Relaxed structures: C2/c Bi2Ti4O11(20-1) on Fm-3m CaF2(111)

1 cell of Bi2Ti4O11(20-1) on 5 of CaF2(111), with [010] along [10-1]; the film is strained by +2.1% and +0.9% in the plane and −1.1% along its normal. The learned potential PET-MAD placed the film on the substrate, for up to three pairs of terminations. DFT then relaxed up to 6 Å on each side of the interface, with the rest of the substrate held and the rest of the film rigid, and the same atoms of each slab alone.

The interface (12 Bi, 30 Ca, 60 F, 66 O and 24 Ti atoms), relaxed in r2SCAN+rVV10:
192
Lattice="3.8374 0 0 -1.9187 16.6163 0 0 0 53.76" pbc="T T F"
F 0.004 0.002 7.256
F 1.923 3.325 7.256
F 0.004 6.649 7.256
F 1.923 9.972 7.256
F 0.004 13.295 7.256
Ca 1.921 1.106 8.065
Ca 0.002 4.429 8.065
Ca 1.921 7.752 8.065
Ca 0.002 11.076 8.065
Ca 1.921 14.399 8.065
F 0.004 2.216 8.855
F 1.923 5.539 8.855
F 0.004 8.862 8.855
F 1.923 12.185 8.855
F 0.004 15.509 8.855
F 1.919 1.107 10.398
F 0 4.431 10.398
F 1.919 7.754 10.398
F 0 11.077 10.398
F 1.919 14.4 10.398
Ca -0.004 2.215 11.181
Ca 1.915 5.538 11.181
Ca -0.004 8.861 11.181
Ca 1.915 12.185 11.181
Ca -0.004 15.508 11.181
F 1.919 3.322 11.97
F 0 6.645 11.97
F 1.919 9.968 11.97
F 0 13.291 11.97
F -1.919 16.615 11.97
F 0 2.216 13.541
F 1.919 5.539 13.541
F 0 8.862 13.541
F 1.919 12.185 13.541
F 0 15.508 13.541
Ca 0 0 14.324
Ca 1.919 3.323 14.324
Ca 0 6.646 14.324
Ca 1.919 9.97 14.324
Ca 0 13.293 14.324
F 1.919 1.108 15.108
F 0 4.431 15.108
F 1.919 7.754 15.108
F 0 11.078 15.108
F 1.919 14.401 15.108
F 0 0 16.674
F 1.919 3.323 16.674
F 0 6.646 16.674
F 1.919 9.97 16.674
F 0 13.293 16.674
Ca 1.919 1.108 17.458
Ca 0 4.431 17.458
Ca 1.919 7.754 17.458
Ca 0 11.078 17.458
Ca 1.919 14.401 17.458
F 0 2.216 18.241
F 1.919 5.539 18.241
F 0 8.862 18.241
F 1.919 12.185 18.241
F 0 15.508 18.241
F 1.884 1.101 19.803
F -0.013 4.447 19.788
F 1.938 7.773 19.811
F 0.012 11.06 19.816
F 1.901 14.387 19.811
Ca -0.04 2.228 20.558
Ca 1.929 5.557 20.584
Ca 0.026 8.847 20.619
Ca 1.921 12.169 20.579
Ca -0.041 15.507 20.597
F 1.864 3.357 21.329
F 0.027 6.648 21.371
F 1.957 9.962 21.426
F -0.004 13.272 21.369
F 1.86 16.604 21.37
F -0.108 2.233 22.826
F 1.976 5.578 22.934
F 1.91 12.182 22.924
F -0.099 15.472 22.947
F 0.079 8.825 22.989
Ca 1.858 3.338 23.647
Ca 3.653 0.099 23.693
Ca -0.017 13.252 23.673
Ca 0.118 6.578 23.776
Ca 1.955 9.979 23.76
F 1.723 1.175 24.327
F -0.029 4.35 24.417
F 0.005 11.085 24.492
F 1.846 14.376 24.513
F 2.106 7.734 24.617
O 0.276 6.813 26.155
O 2.88 0.183 26.576
Ti 2.372 7.126 26.628
Bi -1.304 15.222 26.833
O 2.374 8.747 27.322
O 0.882 13.867 27.299
Ti 2.732 1.346 27.985
O 0.572 10.608 28.021
O 2.339 6.054 28.136
O 0.841 1.114 28.191
O 2.693 3.205 28.177
Ti -1.153 10.352 28.32
O -1.19 15.025 28.973
Ti 2.602 4.626 29.286
O -1.305 12.034 29.36
Bi 0.926 13.625 29.392
O 2.727 0.328 29.604
O 0.683 4.621 29.789
Ti 0.807 0.27 30.026
Bi 1.031 7.82 29.957
O 2.608 9.501 29.977
O 2.695 6.618 30.689
O 0.75 1.809 30.967
O 2.61 3.773 31.184
Ti -1.205 11.235 31.207
O 0.684 10.997 31.402
Ti 0.634 3.62 31.489
O -1.063 15.752 31.467
O -1.241 12.986 31.791
O 0.748 8.164 32.073
O 0.643 5.212 32.709
Bi 2.975 6.854 32.799
O 2.614 10.091 32.847
Ti -1.212 14.523 32.799
Bi 2.279 1.109 33.245
Ti 0.708 10.057 33.246
O 0.719 14.488 33.198
O 0.771 2.75 33.336
O -1.253 16.415 33.97
O 0.701 11.577 34.249
Ti 0.764 4.387 34.514
O -1.197 13.566 34.621
O 2.641 4.193 34.734
O 0.602 8.879 34.677
Ti 0.764 13.372 34.84
O 0.701 6.182 35.105
O 2.586 1.343 35.383
O 0.771 15.009 36.018
Bi 0.361 0.034 36.109
Ti 0.708 7.702 36.108
O 0.719 3.271 36.157
O 2.614 7.667 36.507
Ti 2.625 3.237 36.556
Bi -0.863 10.904 36.555
O 0.643 12.546 36.646
O 0.748 9.594 37.28
O 2.632 4.756 37.559
Ti 0.651 14.183 37.824
O 0.692 6.744 37.93
O 2.73 2.058 37.986
O -1.226 13.989 38.044
Ti 2.569 6.552 38.15
O 0.713 15.977 38.416
O -1.171 11.14 38.693
O 2.562 8.188 39.328
Ti 2.625 0.882 39.418
Bi 1.056 9.83 39.419
O 0.695 13.067 39.466
O 0.719 0.847 39.818
Bi 0.361 4.084 39.864
Ti -1.211 13.032 39.865
O 2.69 5.725 39.956
O 2.585 2.774 40.59
O -1.215 14.592 40.836
Ti 2.715 7.33 41.151
O -1.318 11.87 41.254
O 0.716 16.556 41.261
O 0.719 7.198 41.451
Ti -1.127 16.312 41.462
O 2.626 9.166 41.642
O 0.638 4.318 41.962
Ti -1.195 10.661 42.635
O 0.704 1.439 42.666
Bi 2.296 3.102 42.704
O 2.633 6.354 42.858
O 0.712 10.612 43.016
Ti 0.709 6.345 43.348
Bi 1.004 13.95 43.333
O -1.175 15.496 43.315
O -1.155 12.493 43.834
Ti 0.585 0.623 44.341
O 2.625 9.732 44.403
O 0.805 4.907 44.499
O 0.7 7.73 44.473
O 2.681 0.357 44.595
Ti 0.727 9.593 44.626
O 0.796 2.223 45.309
O 0.783 13.753 45.426
Bi -0.843 12.417 45.928
Ti 0.723 3.865 45.984
O 0.673 10.809 45.979
O 2.805 4.032 46.503

The strained slab of C2/c Bi2Ti4O11(20-1) alone (12 Bi, 66 O and 24 Ti atoms), relaxed in r2SCAN+rVV10:
102
Lattice="3.8374 0 0 -1.9187 16.6163 0 0 0 33.6" pbc="T T F"
O 0.487 6.913 6.622
O 2.627 0.113 7.149
Ti 2.585 7.077 7.145
Bi -1.621 15.136 7.193
O 0.596 13.813 7.721
O 2.494 8.703 7.852
Ti 2.578 1.344 8.495
O 0.621 10.594 8.522
O 2.502 6.036 8.618
O 0.678 1.207 8.71
O 2.603 3.217 8.669
Ti -1.116 10.333 8.787
O -1.301 15.072 9.286
Ti 2.593 4.602 9.79
O -1.267 12.068 9.814
Bi 0.371 13.629 9.808
O 2.593 0.333 10.101
O 0.671 4.609 10.277
Bi 1.023 7.845 10.426
Ti 0.661 0.28 10.486
O 2.596 9.515 10.462
O 2.666 6.624 11.163
O 0.674 1.78 11.481
O 2.586 3.748 11.674
Ti 2.538 11.245 11.675
O 0.669 11.002 11.867
O -1.126 15.691 11.867
Ti 0.618 3.614 11.974
O -1.235 12.976 12.285
O 0.723 8.17 12.539
O 0.617 5.218 13.174
Bi 2.949 6.86 13.265
O 2.589 10.097 13.313
Ti -1.237 14.529 13.265
Bi 2.254 1.114 13.711
Ti 0.682 10.063 13.712
O 0.694 14.494 13.664
O 0.746 2.756 13.802
O -1.278 16.42 14.436
O 0.675 11.583 14.715
Ti 0.739 4.393 14.98
O 0.577 8.885 15.142
O -1.222 13.571 15.086
O 2.615 4.199 15.2
Ti 0.738 13.378 15.306
O 0.675 6.187 15.571
O 2.56 1.349 15.849
O 0.746 15.014 16.484
Bi 0.336 0.04 16.575
O 0.694 3.276 16.622
Ti 0.683 7.708 16.574
Ti 2.6 3.242 17.021
O 2.589 7.673 16.973
Bi -0.888 10.91 17.02
O 0.617 12.552 17.111
O 0.723 9.6 17.746
O 2.607 4.762 18.024
Ti 0.626 14.189 18.29
O 0.667 6.75 18.396
O 2.705 2.064 18.452
O -1.252 13.995 18.51
Ti 2.544 6.557 18.616
O 0.688 15.983 18.882
O -1.196 11.146 19.158
O 2.536 8.193 19.794
Ti 2.6 0.888 19.884
Bi 1.031 9.836 19.884
O 0.67 13.072 19.932
O 0.694 0.853 20.283
Bi 0.335 4.09 20.33
Ti -1.236 13.038 20.331
O 2.665 5.731 20.421
O 2.559 2.78 21.056
O -1.24 14.598 21.302
Ti 2.69 7.336 21.616
O -1.343 11.876 21.72
O 0.691 16.562 21.727
O 0.694 7.204 21.917
Ti -1.152 16.318 21.927
O 2.6 9.172 22.108
O 0.613 4.324 22.428
O 0.678 1.445 23.131
Ti -1.221 10.667 23.1
Bi 2.271 3.108 23.17
O 2.608 6.36 23.324
O 0.686 10.618 23.482
Ti 0.684 6.351 23.814
Bi 0.979 13.956 23.799
O -1.2 15.501 23.781
O -1.18 12.499 24.3
Ti 0.56 0.629 24.807
O 0.675 7.736 24.938
O 2.599 9.738 24.869
O 0.78 4.912 24.965
O 2.656 0.363 25.06
Ti 0.702 9.599 25.092
O 0.771 2.229 25.775
O 0.758 13.758 25.892
Ti 0.698 3.871 26.45
O 0.648 10.815 26.445
Bi -0.868 12.423 26.394
O 2.779 4.038 26.969
